Relaxed structures: F-43m BeTe(100) on I41/a BaWO4(001)

2 cells of BeTe(100) on 1 of BaWO4(001), with [001] along [100]; the film is strained by −0.6% and −0.6% in the plane and +0.6% along its normal. The learned potential PET-MAD placed the film on the substrate, for up to three pairs of terminations. DFT then relaxed up to 6 Å on each side of the interface, with the rest of the substrate held and the rest of the film rigid, and the same atoms of each slab alone.

The interface (6 Ba, 14 Be, 24 O, 14 Te and 6 W atoms), relaxed in r2SCAN+rVV10:
64
Lattice="5.609 0 0 0 5.609 0 0 0 50.4" pbc="T T F"
O 4.385 2.014 6.801
O 1.208 3.602 6.8
Ba 2.805 5.607 7.721
W 5.605 2.802 7.805
O 0.81 1.493 8.74
O 4.795 4.106 8.751
O 3.533 1.507 9.876
O 2.076 4.098 9.875
Ba 0.001 0 10.862
W 2.805 2.803 10.864
O 1.509 2.088 11.862
O 4.1 3.521 11.862
O 4.1 0.717 13.002
O 1.509 4.892 13.002
W 2.804 0 14.002
Ba 0 2.804 14.002
O 2.088 1.295 15.002
O 3.521 4.314 15.002
O 4.892 1.295 16.142
O 0.717 4.314 16.142
W 0 0 17.142
Ba 2.804 2.804 17.142
O 1.295 0.717 18.142
O 4.314 4.892 18.142
O 4.314 2.088 19.282
O 1.295 3.521 19.282
Ba 2.804 0.001 20.332
W -0.001 2.805 20.271
O 0.671 1.492 21.266
O 4.936 4.119 21.264
O 3.348 1.486 22.629
O 2.256 4.126 22.627
Ba 5.607 0.003 23.466
W 2.802 2.806 23.67
O 1.195 2.179 24.322
O 4.408 3.437 24.32
Be 5.605 2.808 25.259
Te 4.138 1.296 26.451
Te 1.459 4.323 26.452
Be 2.798 2.81 27.847
Be 5.603 0.005 27.908
Te 1.391 1.426 29.29
Te 4.204 4.194 29.29
Be 2.797 0.005 30.697
Be 5.602 2.81 30.715
Te 4.2 1.407 32.119
Te 1.395 4.212 32.119
Be 5.602 0.005 33.538
Be 2.798 2.81 33.538
Te 1.395 1.407 34.958
Te 4.2 4.212 34.958
Be 2.798 0.005 36.377
Be 5.602 2.81 36.377
Te 4.2 1.407 37.797
Te 1.395 4.212 37.797
Be 5.602 0.005 39.216
Be 2.798 2.81 39.216
Te 1.403 1.418 40.604
Te 4.177 4.194 40.663
Be 2.784 0.091 42.135
Be 0.074 2.801 42.135
Be 3.111 3.123 42.862
Te 4.332 1.35 43.569
Te 1.336 4.345 43.569

The strained slab of F-43m BeTe(100) alone (14 Be and 14 Te atoms), relaxed in r2SCAN+rVV10:
28
Lattice="5.609 0 0 0 5.609 0 0 0 30.24" pbc="T T F"
Te 4.048 1.343 6.514
Te 1.454 4.359 6.514
Be 5.289 3.118 7.1
Be 5.599 0.082 7.968
Be 2.715 2.807 7.967
Te 4.197 4.208 9.432
Te 1.371 1.426 9.469
Be 2.77 0.029 10.862
Be 5.593 2.814 10.869
Te 4.195 1.408 12.276
Te 1.391 4.213 12.276
Be 5.598 0.006 13.695
Be 2.793 2.81 13.695
Te 1.391 1.408 15.115
Te 4.195 4.213 15.115
Be 2.793 0.006 16.534
Be 5.598 2.81 16.534
Te 4.195 1.408 17.954
Te 1.391 4.213 17.954
Be 5.598 0.006 19.373
Be 2.793 2.81 19.373
Te 1.398 1.419 20.761
Te 4.172 4.194 20.821
Be 2.779 0.091 22.292
Be 0.07 2.802 22.292
Be 3.107 3.123 23.019
Te 4.328 1.35 23.727
Te 1.331 4.345 23.726

The interface (6 Ba, 14 Be, 24 O, 14 Te and 6 W atoms), relaxed in r2SCAN+rVV10:
64
Lattice="5.609 0 0 0 5.609 0 0 0 51.2" pbc="T T F"
O 4.385 2.014 6.633
O 1.208 3.602 6.633
W 5.605 2.802 7.638
Ba 2.805 5.607 7.553
O 0.81 1.493 8.572
O 4.795 4.106 8.583
O 3.533 1.507 9.709
O 2.076 4.098 9.707
Ba 0.001 0 10.695
W 2.805 2.803 10.697
O 1.509 2.088 11.694
O 4.1 3.521 11.694
O 4.1 0.717 12.835
O 1.509 4.892 12.835
W 2.804 0 13.834
Ba 0 2.804 13.834
O 2.088 1.295 14.834
O 3.521 4.314 14.834
O 4.892 1.295 15.975
O 0.717 4.314 15.975
W 0 0 16.975
Ba 2.804 2.804 16.975
O 1.295 0.717 17.974
O 4.314 4.892 17.974
O 4.314 2.088 19.115
O 1.295 3.521 19.115
Ba 2.761 0.065 20.139
W 5.592 2.841 20.108
O 4.91 4.216 21.011
O 0.687 1.592 21.175
O 3.534 1.788 22.233
O 2.138 4.14 22.28
Ba 5.416 5.55 23.18
W 2.674 2.85 23.392
O 1.009 2.863 24.337
O 3.949 3.534 24.503
Te 2.493 0.483 24.945
Be 1.085 2.146 25.754
Be 3.783 4.378 25.884
Te 5.226 0.46 27.211
Te 2.372 3.278 27.465
Be 3.808 1.795 28.736
Be 0.993 4.759 28.764
Te 5.203 3.271 30.136
Te 2.407 0.473 30.196
Be 1 1.872 31.581
Be 3.805 4.676 31.581
Te 5.207 0.469 33.001
Te 2.403 3.274 33.001
Be 3.805 1.872 34.42
Be 1 4.676 34.42
Te 2.403 0.469 35.84
Te 5.207 3.274 35.84
Be 1 1.872 37.259
Be 3.805 4.676 37.259
Te 5.207 0.469 38.679
Te 2.403 3.274 38.679
Be 3.781 1.892 40.092
Be 1.02 4.655 40.092
Te 2.401 0.469 41.525
Te 5.204 3.273 41.523
Be 0.611 1.487 42.783
Be 4.188 5.061 42.785
Te 5.195 0.478 44.548

The strained slab of F-43m BeTe(100) alone (14 Be and 14 Te atoms), relaxed in r2SCAN+rVV10:
28
Lattice="5.609 0 0 0 5.609 0 0 0 33.6" pbc="T T F"
Te 2.43 0.451 6.666
Be 1.402 1.48 8.415
Be 3.459 5.032 8.415
Te 5.235 0.452 9.695
Te 2.43 3.256 9.695
Be 3.85 1.871 11.133
Be 1.008 4.639 11.133
Te 2.428 0.451 12.531
Te 5.233 3.255 12.553
Be 1.025 1.852 13.954
Be 3.83 4.657 13.954
Te 5.232 0.45 15.373
Te 2.428 3.254 15.373
Be 3.83 1.852 16.793
Be 1.025 4.657 16.793
Te 2.428 0.45 18.212
Te 5.232 3.254 18.212
Be 1.025 1.852 19.632
Be 3.83 4.657 19.632
Te 5.232 0.45 21.052
Te 2.428 3.254 21.052
Be 3.806 1.873 22.465
Be 1.044 4.636 22.465
Te 2.426 0.449 23.897
Te 5.229 3.254 23.896
Be 0.636 1.467 25.156
Be 4.213 5.041 25.158
Te 5.22 0.458 26.921
